Relaxed structures from a DFT study of these cases:
- MoCl5 adsorbed on a full inhibitor layer of (dimethylamino)trimethylsilane (bound by SiMe3(NMe2) → SiC5H14N* + ½ H2; 1.8 per nm²) on bare Pt(111)
- the reaction MoCl5 → MoCl4* + Cl* at a full inhibitor layer of (dimethylamino)trimethylsilane (bound by SiMe3(NMe2) → SiC5H14N* + ½ H2; 1.8 per nm²) on bare Pt(111)
- MoCl5 adsorbed on a full inhibitor layer of (dimethylamino)trimethylsilane (bound by SiMe3(NMe2) → SiC5H14N* + ½ H2; 1.8 per nm²), less one molecule per cell, on bare Pt(111)
- the reaction MoCl5 → MoCl4* + Cl* at a full inhibitor layer of (dimethylamino)trimethylsilane (bound by SiMe3(NMe2) → SiC5H14N* + ½ H2; 1.8 per nm²), less one molecule per cell, on bare Pt(111)

They can include metastable forms and reference structures, such as a clean host or a free molecule. Learned potentials proposed many of the starting structures, and made any amorphous part.

A slab (C15Cl5H42MoN3Pt100Si3, net moment 0.4 μB), relaxed in r2SCAN+rVV10 with the first 50 atoms held:
169
Lattice="13.878 0 0 -6.939 12.0187 0 0 0 27.5" pbc="T T F"
Pt 0 1.602 6
Pt 2.776 1.602 6
Pt 5.551 1.602 6
Pt 8.327 1.602 6
Pt 11.102 1.602 6
Pt -1.388 4.006 6
Pt 1.388 4.006 6
Pt 4.163 4.006 6
Pt 6.939 4.006 6
Pt 9.715 4.006 6
Pt -2.776 6.41 6
Pt 0 6.41 6
Pt 2.776 6.41 6
Pt 5.551 6.41 6
Pt 8.327 6.41 6
Pt -4.163 8.814 6
Pt -1.388 8.814 6
Pt 1.388 8.814 6
Pt 4.163 8.814 6
Pt 6.939 8.814 6
Pt -5.551 11.217 6
Pt -2.776 11.217 6
Pt 0 11.217 6
Pt 2.776 11.217 6
Pt 5.551 11.217 6
Pt 1.388 0.801 8.266
Pt 4.163 0.801 8.266
Pt 6.939 0.801 8.266
Pt 9.715 0.801 8.266
Pt 12.49 0.801 8.266
Pt 0 3.205 8.266
Pt 2.776 3.205 8.266
Pt 5.551 3.205 8.266
Pt 8.327 3.205 8.266
Pt 11.102 3.205 8.266
Pt -1.388 5.609 8.266
Pt 1.388 5.609 8.266
Pt 4.163 5.609 8.266
Pt 6.939 5.609 8.266
Pt 9.715 5.609 8.266
Pt -2.776 8.012 8.266
Pt 0 8.012 8.266
Pt 2.776 8.012 8.266
Pt 5.551 8.012 8.266
Pt 8.327 8.012 8.266
Pt -4.163 10.416 8.266
Pt -1.388 10.416 8.266
Pt 1.388 10.416 8.266
Pt 4.163 10.416 8.266
Pt 6.939 10.416 8.266
Pt -0.001 0.029 10.522
Pt 2.782 0.023 10.522
Pt -1.374 2.412 10.485
Pt 4.149 2.383 10.516
Pt 6.939 2.391 10.471
Pt 9.711 2.416 10.471
Pt -2.789 4.837 10.55
Pt 0.017 4.796 10.503
Pt 2.778 4.807 10.481
Pt 5.548 4.802 10.465
Pt 8.348 4.819 10.507
Pt 1.368 7.215 10.503
Pt 4.163 7.227 10.473
Pt 6.958 7.234 10.509
Pt -2.801 9.621 10.516
Pt -0.002 9.62 10.537
Pt 2.795 9.631 10.529
Pt 5.597 9.605 10.55
Pt -1.346 11.99 10.532
Pt 4.161 11.996 10.491
Pt 1.403 2.373 10.594
Pt -1.39 7.189 10.562
Pt -4.129 7.259 10.601
Pt 8.316 9.611 10.586
Pt 1.396 11.968 10.567
Pt 5.573 1.62 12.747
Pt 8.316 1.572 12.712
Pt 11.105 1.576 12.675
Pt 6.912 3.998 12.745
Pt 5.539 6.381 12.727
Pt 8.289 6.396 12.741
Pt -1.387 8.837 12.748
Pt -2.746 11.262 12.742
Pt -1.357 4.013 12.752
Pt 1.47 4.022 12.773
Pt 4.189 4.019 12.772
Pt 9.669 3.966 12.833
Pt 0.043 6.422 12.83
Pt 2.824 6.413 12.758
Pt 1.431 8.8 12.765
Pt 4.167 8.798 12.768
Pt 5.583 11.221 12.771
Pt -5.553 11.294 12.752
Pt 0.005 1.67 12.913
Pt 2.859 1.655 13.049
Pt -2.841 6.457 12.952
Pt 6.919 8.78 13.013
Pt -4.196 8.929 12.994
Pt 0.058 11.187 12.996
Pt 2.848 11.217 12.956
C -4.22 9.495 14.987
H -3.894 10.543 15.035
C 3.025 11.601 14.971
H 9.888 0.664 15.13
C 2.995 1.591 15.106
H 5.923 3.453 15.08
H 6.37 6.335 15.056
H 1.829 8.353 15.129
H 5.744 0.816 15.167
Cl -0.641 2.258 15.208
Cl 9.749 3.432 15.212
Mo -1.91 4.472 15.162
Cl 0.082 5.899 15.175
N 6.82 8.404 15.197
N 0.09 11.16 15.194
H 3.404 0.598 15.34
H 8.1 6.697 15.271
H 4.75 8.019 15.281
H -0.784 9.227 15.338
H 4.028 11.324 15.313
H 6.887 11.549 15.27
H 7.457 1.212 15.378
H 1.942 1.576 15.417
H 4.033 5.541 15.429
Cl -3.063 6.536 15.386
H 5.19 9.731 15.428
H -1.92 10.588 15.39
H -3.446 8.9 15.474
C 7.088 6.99 15.561
C 6.673 0.503 15.651
C 5.47 8.721 15.712
C -0.943 10.238 15.718
Si 1.721 10.73 15.934
H 2.543 6.245 16.045
Si 8.084 9.475 15.969
C 5.564 3.386 16.114
C 1.873 8.889 16.085
C 7.316 11.148 16.192
Si 3.785 2.812 16.316
C 3.358 5.559 16.289
H 2.846 8.669 16.535
H -5.793 11.852 16.522
N 2.833 4.241 16.556
H 5.663 4.379 16.559
H 6.975 6.865 16.644
H 6.531 0.508 16.736
H 6.242 2.732 16.664
H 1.11 8.469 16.744
H 5.451 8.62 16.806
H -0.918 10.227 16.816
H 6.536 11.137 16.958
H 3.905 5.988 17.151
H 1.073 5.027 17.389
Cl -1.758 4.198 17.492
H 1.246 3.294 17.565
C 1.799 4.234 17.575
H 8.992 7.836 17.638
H 8.749 0.481 17.711
C 8.464 8.791 17.67
C 1.739 11.41 17.683
H 4.357 0.904 17.813
C 3.723 1.791 17.904
H 2.714 1.449 18.144
H -4.76 9.511 18.173
H 2.634 11.015 18.172
H 7.576 8.677 18.297
H 0.884 11.1 18.289
H 2.206 4.385 18.588
H 4.088 2.376 18.753

A slab (C15Cl5H42MoN3Pt100Si3, net moment 0.5 μB), relaxed in r2SCAN+rVV10 with the first 50 atoms held:
169
Lattice="13.878 0 0 -6.939 12.0187 0 0 0 27.5" pbc="T T F"
Pt 0 1.602 6
Pt 2.776 1.602 6
Pt 5.551 1.602 6
Pt 8.327 1.602 6
Pt 11.102 1.602 6
Pt -1.388 4.006 6
Pt 1.388 4.006 6
Pt 4.163 4.006 6
Pt 6.939 4.006 6
Pt 9.715 4.006 6
Pt -2.776 6.41 6
Pt 0 6.41 6
Pt 2.776 6.41 6
Pt 5.551 6.41 6
Pt 8.327 6.41 6
Pt -4.163 8.814 6
Pt -1.388 8.814 6
Pt 1.388 8.814 6
Pt 4.163 8.814 6
Pt 6.939 8.814 6
Pt -5.551 11.217 6
Pt -2.776 11.217 6
Pt 0 11.217 6
Pt 2.776 11.217 6
Pt 5.551 11.217 6
Pt 1.388 0.801 8.266
Pt 4.163 0.801 8.266
Pt 6.939 0.801 8.266
Pt 9.715 0.801 8.266
Pt 12.49 0.801 8.266
Pt 0 3.205 8.266
Pt 2.776 3.205 8.266
Pt 5.551 3.205 8.266
Pt 8.327 3.205 8.266
Pt 11.102 3.205 8.266
Pt -1.388 5.609 8.266
Pt 1.388 5.609 8.266
Pt 4.163 5.609 8.266
Pt 6.939 5.609 8.266
Pt 9.715 5.609 8.266
Pt -2.776 8.012 8.266
Pt 0 8.012 8.266
Pt 2.776 8.012 8.266
Pt 5.551 8.012 8.266
Pt 8.327 8.012 8.266
Pt -4.163 10.416 8.266
Pt -1.388 10.416 8.266
Pt 1.388 10.416 8.266
Pt 4.163 10.416 8.266
Pt 6.939 10.416 8.266
Pt 0 0.03 10.521
Pt 2.783 0.023 10.521
Pt -1.373 2.412 10.484
Pt 4.151 2.383 10.515
Pt 6.941 2.39 10.47
Pt 9.713 2.416 10.469
Pt -2.789 4.837 10.55
Pt 0.018 4.797 10.505
Pt 2.777 4.808 10.482
Pt 5.548 4.804 10.463
Pt 8.349 4.821 10.504
Pt 1.368 7.214 10.506
Pt 4.163 7.228 10.474
Pt 6.959 7.236 10.51
Pt -2.799 9.622 10.517
Pt 0 9.619 10.536
Pt 2.797 9.631 10.529
Pt 5.597 9.606 10.549
Pt -1.344 11.99 10.532
Pt 4.162 11.995 10.491
Pt 1.403 2.375 10.593
Pt -1.39 7.189 10.566
Pt -4.128 7.261 10.598
Pt 8.317 9.613 10.587
Pt 1.398 11.968 10.569
Pt 5.577 1.622 12.748
Pt 8.319 1.575 12.711
Pt 11.107 1.576 12.675
Pt 6.919 4 12.735
Pt 5.543 6.385 12.726
Pt 8.294 6.402 12.739
Pt -2.741 11.266 12.742
Pt -1.353 4.013 12.752
Pt 1.47 4.024 12.776
Pt 4.189 4.021 12.764
Pt 9.676 3.972 12.828
Pt 0.049 6.423 12.839
Pt 2.827 6.415 12.763
Pt -1.381 8.841 12.751
Pt 1.436 8.801 12.766
Pt 4.172 8.799 12.769
Pt 5.586 11.222 12.772
Pt -5.55 11.296 12.754
Pt 0.005 1.669 12.912
Pt -2.833 6.463 12.95
Pt 2.857 1.656 13.041
Pt 6.927 8.788 13.013
Pt -4.189 8.935 12.994
Pt 0.065 11.186 12.998
Pt 2.852 11.219 12.957
C -4.205 9.501 14.987
H -3.875 10.547 15.034
C 3.034 11.598 14.973
H 9.885 0.66 15.136
C 2.989 1.597 15.098
H 5.445 4.284 15.093
H 6.363 6.362 15.056
H 1.889 8.325 15.126
H 5.775 0.81 15.175
Cl -0.655 2.25 15.205
Cl 9.735 3.446 15.203
Mo -1.913 4.474 15.155
Cl 0.088 5.886 15.189
N 6.83 8.422 15.198
N 0.108 11.152 15.199
H 3.404 0.608 15.334
H 8.097 6.705 15.27
H 4.758 8.051 15.282
H -0.788 9.23 15.345
H 4.041 11.332 15.31
H 6.928 11.571 15.28
H 7.497 1.195 15.352
H 1.937 1.579 15.412
Cl -3.06 6.537 15.378
H 5.211 9.76 15.433
H -1.907 10.605 15.407
H -3.431 8.904 15.471
H 3.823 5.719 15.624
C 7.088 7.006 15.562
C 6.709 0.501 15.65
H 6.263 2.873 15.717
C 5.483 8.747 15.714
C -0.933 10.243 15.728
C 5.473 3.587 15.936
Si 1.739 10.71 15.933
Si 8.102 9.483 15.972
C 1.895 8.869 16.078
C 7.344 11.16 16.204
Si 3.794 2.837 16.275
C 3.242 5.555 16.535
H 2.39 6.237 16.502
H -5.763 11.855 16.548
N 2.763 4.191 16.606
H 6.974 6.879 16.644
H 2.852 8.658 16.566
H 6.588 0.528 16.738
H 1.11 8.449 16.711
H 5.768 4.153 16.827
H 5.464 8.645 16.808
H -0.902 10.229 16.826
H 6.556 11.149 16.961
H 0.927 4.771 17.442
H 3.864 5.845 17.402
H 1.226 3.045 17.473
Cl -1.804 4.183 17.488
C 1.705 4.019 17.584
H 9.002 7.83 17.63
H 8.743 0.44 17.735
H 4.59 0.94 17.706
C 8.482 8.788 17.669
C 1.752 11.37 17.69
C 3.925 1.796 17.846
H 2.952 1.404 18.152
H -4.735 9.5 18.174
H 2.653 10.982 18.174
H 7.594 8.678 18.297
H 0.902 11.036 18.29
H 2.07 4.108 18.621
H 4.317 2.393 18.674

A slab (C15Cl5H42MoN3Pt100Si3, net moment 0.9 μB), relaxed in r2SCAN+rVV10 with the first 50 atoms held:
169
Lattice="13.878 0 0 -6.939 12.0187 0 0 0 27.5" pbc="T T F"
Pt 0 1.602 6
Pt 2.776 1.602 6
Pt 5.551 1.602 6
Pt 8.327 1.602 6
Pt 11.102 1.602 6
Pt -1.388 4.006 6
Pt 1.388 4.006 6
Pt 4.163 4.006 6
Pt 6.939 4.006 6
Pt 9.715 4.006 6
Pt -2.776 6.41 6
Pt 0 6.41 6
Pt 2.776 6.41 6
Pt 5.551 6.41 6
Pt 8.327 6.41 6
Pt -4.163 8.814 6
Pt -1.388 8.814 6
Pt 1.388 8.814 6
Pt 4.163 8.814 6
Pt 6.939 8.814 6
Pt -5.551 11.217 6
Pt -2.776 11.217 6
Pt 0 11.217 6
Pt 2.776 11.217 6
Pt 5.551 11.217 6
Pt 1.388 0.801 8.266
Pt 4.163 0.801 8.266
Pt 6.939 0.801 8.266
Pt 9.715 0.801 8.266
Pt 12.49 0.801 8.266
Pt 0 3.205 8.266
Pt 2.776 3.205 8.266
Pt 5.551 3.205 8.266
Pt 8.327 3.205 8.266
Pt 11.102 3.205 8.266
Pt -1.388 5.609 8.266
Pt 1.388 5.609 8.266
Pt 4.163 5.609 8.266
Pt 6.939 5.609 8.266
Pt 9.715 5.609 8.266
Pt -2.776 8.012 8.266
Pt 0 8.012 8.266
Pt 2.776 8.012 8.266
Pt 5.551 8.012 8.266
Pt 8.327 8.012 8.266
Pt -4.163 10.416 8.266
Pt -1.388 10.416 8.266
Pt 1.388 10.416 8.266
Pt 4.163 10.416 8.266
Pt 6.939 10.416 8.266
Pt 0.018 -0.001 10.497
Pt 2.79 0.025 10.522
Pt -1.357 2.407 10.508
Pt 4.153 2.388 10.516
Pt 6.945 2.392 10.467
Pt 9.74 2.407 10.523
Pt 0.017 4.801 10.521
Pt 2.779 4.806 10.488
Pt 5.554 4.805 10.466
Pt 8.354 4.8 10.503
Pt -1.395 7.191 10.517
Pt 1.363 7.21 10.513
Pt 4.166 7.229 10.473
Pt 6.96 7.231 10.516
Pt -2.809 9.617 10.524
Pt -0.004 9.626 10.537
Pt 2.795 9.63 10.523
Pt -1.359 11.992 10.536
Pt 4.168 12.002 10.51
Pt 1.412 2.385 10.573
Pt 11.098 4.798 10.559
Pt -4.124 7.22 10.558
Pt 5.598 9.624 10.581
Pt 8.331 9.58 10.603
Pt 1.393 11.981 10.564
Pt 5.573 1.635 12.742
Pt 8.29 1.605 12.73
Pt 11.051 1.63 12.71
Pt 6.932 4.006 12.739
Pt 5.555 6.38 12.733
Pt 8.329 6.393 12.741
Pt -1.388 8.811 12.741
Pt -5.478 11.227 12.743
Pt 0.178 1.675 12.772
Pt -1.309 4.001 12.827
Pt 4.198 4.034 12.771
Pt 1.473 4.061 12.816
Pt 0.046 6.439 12.834
Pt 2.823 6.411 12.764
Pt 1.422 8.813 12.767
Pt 4.149 8.76 12.782
Pt 5.594 11.096 12.759
Pt -2.762 11.236 12.776
Pt 9.735 4.027 12.917
Pt -2.773 6.421 12.913
Pt 2.78 11.21 12.929
Pt 6.967 8.743 13.034
Pt -4.139 8.822 12.997
Pt -0.003 11.203 12.983
Pt 2.897 1.675 13.056
Cl 12.659 0.739 14.505
Mo -2.499 4.981 14.976
C -4.131 8.64 15.042
C 2.865 11.496 14.968
H 5.69 1.001 15.106
C 2.943 1.712 15.115
H 5.706 3.886 15.108
H 5.943 6.556 15.063
H 1.527 8.376 15.141
H 9.854 0.556 15.156
Cl -0.395 6.308 15.167
H -4.045 7.572 15.239
N 6.815 8.483 15.223
N -0.08 11.262 15.186
H -5.806 11.583 15.197
H 7.424 1.286 15.346
Cl 9.298 3.796 15.338
H 3.858 5.619 15.324
H 7.697 6.541 15.339
H 4.707 8.638 15.262
H -2.13 10.812 15.302
H 3.808 11.075 15.324
H 3.351 0.73 15.383
H 1.878 1.692 15.391
H -3.211 9.075 15.436
H -1.061 9.392 15.375
H 5.58 10.168 15.493
C 6.589 0.634 15.612
C 6.765 7.048 15.599
H 2.27 6.273 15.708
C 5.579 9.109 15.735
C -1.186 10.427 15.7
Si 1.506 10.741 15.943
Si 8.296 9.233 16.005
Cl -1.319 3.338 16.124
C 5.418 3.611 16.13
C 3.104 5.689 16.11
C 1.589 8.901 16.102
C -5.775 11.065 16.158
Si 3.66 2.979 16.319
H 6.149 2.888 16.491
N 2.658 4.38 16.515
H 2.563 8.656 16.537
H 6.425 0.665 16.695
H 6.586 6.955 16.676
H -4.894 11.43 16.695
H 7.225 11.356 16.739
H 5.521 4.502 16.757
H 0.82 8.494 16.761
H 5.513 8.973 16.823
H -1.212 10.471 16.797
Cl -3.01 6.123 16.959
H 3.536 6.265 16.951
H 0.804 5.067 17.223
C 1.636 4.436 17.542
H 8.59 0.506 17.706
H 1.229 3.447 17.745
C 1.557 11.438 17.683
H 8.558 7.505 17.817
C 8.387 8.579 17.758
H 4.302 1.148 17.872
C 3.605 1.989 17.925
H 2.614 1.578 18.129
H 2.444 11.025 18.173
H 7.494 8.83 18.338
H -4.645 9.066 18.251
H 0.696 11.15 18.293
H 2.032 4.847 18.486
H 3.893 2.61 18.778

A slab (C15Cl5H42MoN3Pt100Si3, net moment 0.7 μB), relaxed in r2SCAN+rVV10 with the first 50 atoms held:
169
Lattice="13.878 0 0 -6.939 12.0187 0 0 0 27.5" pbc="T T F"
Pt 0 1.602 6
Pt 2.776 1.602 6
Pt 5.551 1.602 6
Pt 8.327 1.602 6
Pt 11.102 1.602 6
Pt -1.388 4.006 6
Pt 1.388 4.006 6
Pt 4.163 4.006 6
Pt 6.939 4.006 6
Pt 9.715 4.006 6
Pt -2.776 6.41 6
Pt 0 6.41 6
Pt 2.776 6.41 6
Pt 5.551 6.41 6
Pt 8.327 6.41 6
Pt -4.163 8.814 6
Pt -1.388 8.814 6
Pt 1.388 8.814 6
Pt 4.163 8.814 6
Pt 6.939 8.814 6
Pt -5.551 11.217 6
Pt -2.776 11.217 6
Pt 0 11.217 6
Pt 2.776 11.217 6
Pt 5.551 11.217 6
Pt 1.388 0.801 8.266
Pt 4.163 0.801 8.266
Pt 6.939 0.801 8.266
Pt 9.715 0.801 8.266
Pt 12.49 0.801 8.266
Pt 0 3.205 8.266
Pt 2.776 3.205 8.266
Pt 5.551 3.205 8.266
Pt 8.327 3.205 8.266
Pt 11.102 3.205 8.266
Pt -1.388 5.609 8.266
Pt 1.388 5.609 8.266
Pt 4.163 5.609 8.266
Pt 6.939 5.609 8.266
Pt 9.715 5.609 8.266
Pt -2.776 8.012 8.266
Pt 0 8.012 8.266
Pt 2.776 8.012 8.266
Pt 5.551 8.012 8.266
Pt 8.327 8.012 8.266
Pt -4.163 10.416 8.266
Pt -1.388 10.416 8.266
Pt 1.388 10.416 8.266
Pt 4.163 10.416 8.266
Pt 6.939 10.416 8.266
Pt 0.019 0 10.496
Pt 2.791 0.025 10.521
Pt -1.356 2.407 10.509
Pt 4.154 2.389 10.515
Pt 6.946 2.392 10.466
Pt 9.74 2.409 10.523
Pt 0.018 4.8 10.523
Pt 2.779 4.806 10.489
Pt 5.553 4.805 10.466
Pt 8.355 4.801 10.502
Pt -1.393 7.191 10.516
Pt 1.364 7.209 10.514
Pt 4.165 7.229 10.473
Pt 6.959 7.231 10.515
Pt -2.81 9.617 10.524
Pt -0.003 9.625 10.535
Pt 2.797 9.632 10.522
Pt -1.358 11.992 10.536
Pt 4.168 12.003 10.509
Pt 1.413 2.386 10.573
Pt 11.1 4.798 10.559
Pt -4.124 7.22 10.558
Pt 5.599 9.624 10.58
Pt 8.331 9.58 10.602
Pt 1.393 11.981 10.564
Pt 5.574 1.635 12.742
Pt 8.29 1.607 12.731
Pt 11.049 1.634 12.711
Pt 6.932 4.007 12.736
Pt 5.554 6.381 12.73
Pt 8.328 6.395 12.741
Pt -1.385 8.812 12.738
Pt -5.477 11.227 12.742
Pt 0.178 1.675 12.771
Pt -1.311 4.005 12.831
Pt 4.196 4.033 12.768
Pt 1.473 4.06 12.82
Pt 0.05 6.44 12.835
Pt 2.824 6.41 12.766
Pt 1.425 8.814 12.763
Pt 4.151 8.761 12.78
Pt 5.595 11.099 12.757
Pt -2.76 11.235 12.774
Pt 9.733 4.029 12.919
Pt -2.772 6.422 12.904
Pt 2.782 11.213 12.928
Pt 6.966 8.746 13.033
Pt -4.138 8.822 12.996
Pt 0.001 11.203 12.982
Pt 2.898 1.671 13.051
Cl 12.66 0.739 14.501
Mo -2.519 5.012 14.978
C -4.132 8.641 15.042
C 2.866 11.503 14.967
H 5.696 0.987 15.102
C 2.952 1.706 15.109
H 5.557 4.171 15.085
H 5.918 6.579 15.069
H 1.556 8.371 15.139
H 9.847 0.564 15.153
Cl -0.402 6.32 15.166
H -4.047 7.573 15.241
N 6.811 8.492 15.222
N -0.074 11.251 15.186
H -5.798 11.588 15.198
H 7.429 1.272 15.342
Cl 9.277 3.83 15.345
H 7.674 6.541 15.331
H 4.705 8.658 15.265
H -2.123 10.799 15.307
H 3.813 11.091 15.323
H 3.361 0.725 15.379
H 1.888 1.688 15.391
H 3.783 5.703 15.379
H -3.213 9.078 15.434
H -1.052 9.38 15.363
H 5.584 10.185 15.489
C 6.594 0.623 15.612
C 6.75 7.058 15.599
C 5.579 9.127 15.734
C -1.177 10.411 15.698
H 2.201 6.296 15.869
Si 1.514 10.737 15.941
Si 8.295 9.237 16.004
Cl -1.353 3.342 16.092
C 5.398 3.687 16.055
C 1.61 8.899 16.099
H 6.183 2.943 16.171
C 3.056 5.698 16.194
C -5.771 11.068 16.159
Si 3.676 2.988 16.291
N 2.631 4.354 16.503
H 2.583 8.661 16.541
H 6.43 0.66 16.694
H 6.577 6.967 16.677
H -4.891 11.43 16.7
H 7.227 11.361 16.737
H 5.55 4.441 16.835
H 0.841 8.487 16.756
H 5.515 8.996 16.823
H -1.2 10.443 16.796
Cl -2.996 6.129 16.984
H 3.508 6.211 17.064
H 0.763 4.976 17.232
C 1.594 4.326 17.517
H 1.189 3.322 17.634
H 8.601 0.498 17.709
C 1.559 11.431 17.684
H 4.421 1.183 17.837
H 8.565 7.506 17.81
C 8.383 8.579 17.755
C 3.703 2.005 17.902
H 2.731 1.569 18.141
H 2.438 11.009 18.181
H 7.485 8.818 18.331
H -4.656 9.072 18.254
H 0.691 11.149 18.285
H 1.97 4.664 18.497
H 3.999 2.641 18.741

A slab (C10Cl5H28MoN2Pt100Si2, net moment 1 μB), relaxed in r2SCAN+rVV10 with the first 50 atoms held:
148
Lattice="13.878 0 0 -6.939 12.0187 0 0 0 25" pbc="T T F"
Pt 0 1.602 6
Pt 2.776 1.602 6
Pt 5.551 1.602 6
Pt 8.327 1.602 6
Pt 11.102 1.602 6
Pt -1.388 4.006 6
Pt 1.388 4.006 6
Pt 4.163 4.006 6
Pt 6.939 4.006 6
Pt 9.715 4.006 6
Pt -2.776 6.41 6
Pt 0 6.41 6
Pt 2.776 6.41 6
Pt 5.551 6.41 6
Pt 8.327 6.41 6
Pt -4.163 8.814 6
Pt -1.388 8.814 6
Pt 1.388 8.814 6
Pt 4.163 8.814 6
Pt 6.939 8.814 6
Pt -5.551 11.217 6
Pt -2.776 11.217 6
Pt 0 11.217 6
Pt 2.776 11.217 6
Pt 5.551 11.217 6
Pt 1.388 0.801 8.266
Pt 4.163 0.801 8.266
Pt 6.939 0.801 8.266
Pt 9.715 0.801 8.266
Pt 12.49 0.801 8.266
Pt 0 3.205 8.266
Pt 2.776 3.205 8.266
Pt 5.551 3.205 8.266
Pt 8.327 3.205 8.266
Pt 11.102 3.205 8.266
Pt -1.388 5.609 8.266
Pt 1.388 5.609 8.266
Pt 4.163 5.609 8.266
Pt 6.939 5.609 8.266
Pt 9.715 5.609 8.266
Pt -2.776 8.012 8.266
Pt 0 8.012 8.266
Pt 2.776 8.012 8.266
Pt 5.551 8.012 8.266
Pt 8.327 8.012 8.266
Pt -4.163 10.416 8.266
Pt -1.388 10.416 8.266
Pt 1.388 10.416 8.266
Pt 4.163 10.416 8.266
Pt 6.939 10.416 8.266
Pt 0.006 0.031 10.503
Pt 2.793 0.009 10.472
Pt 4.174 2.387 10.478
Pt 6.961 2.398 10.473
Pt 9.716 2.393 10.473
Pt 12.5 2.385 10.518
Pt -2.753 4.808 10.498
Pt 2.751 4.779 10.543
Pt 5.55 4.81 10.498
Pt 8.337 4.842 10.502
Pt -1.404 7.186 10.528
Pt 1.398 7.218 10.479
Pt 4.198 7.183 10.536
Pt -5.546 9.612 10.546
Pt -2.798 9.597 10.514
Pt 0.006 9.622 10.529
Pt 2.795 9.616 10.516
Pt 5.585 9.609 10.516
Pt -1.337 11.991 10.532
Pt 4.137 11.998 10.509
Pt 1.371 2.417 10.598
Pt 0.027 4.79 10.55
Pt -4.157 7.233 10.552
Pt 6.943 7.238 10.553
Pt 1.392 11.973 10.605
Pt 6.962 3.954 12.741
Pt 9.715 3.955 12.742
Pt -1.339 8.812 12.739
Pt -2.744 11.239 12.735
Pt 5.555 11.247 12.725
Pt -5.533 11.274 12.733
Pt 2.818 1.589 12.768
Pt 5.576 1.604 12.76
Pt 8.346 1.593 12.768
Pt 11.097 1.6 12.76
Pt -1.394 3.971 12.76
Pt 4.182 3.961 12.753
Pt 8.333 6.349 12.8
Pt 0.03 6.414 12.763
Pt 2.771 6.396 12.771
Pt 1.415 8.78 12.771
Pt 4.136 8.798 12.758
Pt 5.527 6.349 12.87
Pt -2.735 6.359 12.867
Pt -4.12 8.817 12.905
Pt 6.907 8.822 12.9
Pt -0.01 1.592 12.963
Pt 1.403 3.984 13.013
Pt 0.047 11.219 13.017
Pt 2.821 11.205 12.973
C -0.203 1.52 15.011
Mo 8.318 7.586 15.003
C 3.002 11.107 15.02
H 3.401 1.683 15.086
H 7.867 2.141 15.105
N 1.367 4.095 15.197
H 0.313 5.935 15.157
Cl 6.199 6.139 15.166
Cl -3.401 6.176 15.167
H -1.03 9.29 15.186
N 0 11.147 15.2
H -0.194 0.465 15.316
H 12.689 1.926 15.267
H 2.71 5.727 15.329
Cl 6.656 9.326 15.273
Cl -3.943 9.356 15.303
H 3.151 10.055 15.291
H -2.087 11.462 15.328
H 3.915 11.642 15.31
H 5.825 0.924 15.378
H 3.487 4.136 15.365
H -0.715 4.505 15.363
H 0.731 9.159 15.371
C 0.24 4.955 15.643
C 2.621 4.704 15.709
C -0.149 9.74 15.656
C -1.166 11.907 15.713
C 8.398 1.682 15.947
H 9.411 2.096 15.936
Si 1.14 2.411 15.917
Si 1.556 11.842 15.91
C 2.781 1.541 15.981
H 2.6 0.465 16.077
H 0.284 5.091 16.728
H -0.281 9.716 16.742
H 3.36 1.873 16.848
H 2.604 4.729 16.805
H -1.185 11.869 16.809
H 7.909 2.022 16.866
Cl 8.32 7.191 17.31
C 0.588 2.64 17.694
C 1.638 11.28 17.698
H -0.423 3.039 17.784
H 1.83 10.212 17.807
H 0.593 1.651 18.163
H 2.475 11.81 18.163
H 1.262 3.272 18.277
H 0.744 11.533 18.272
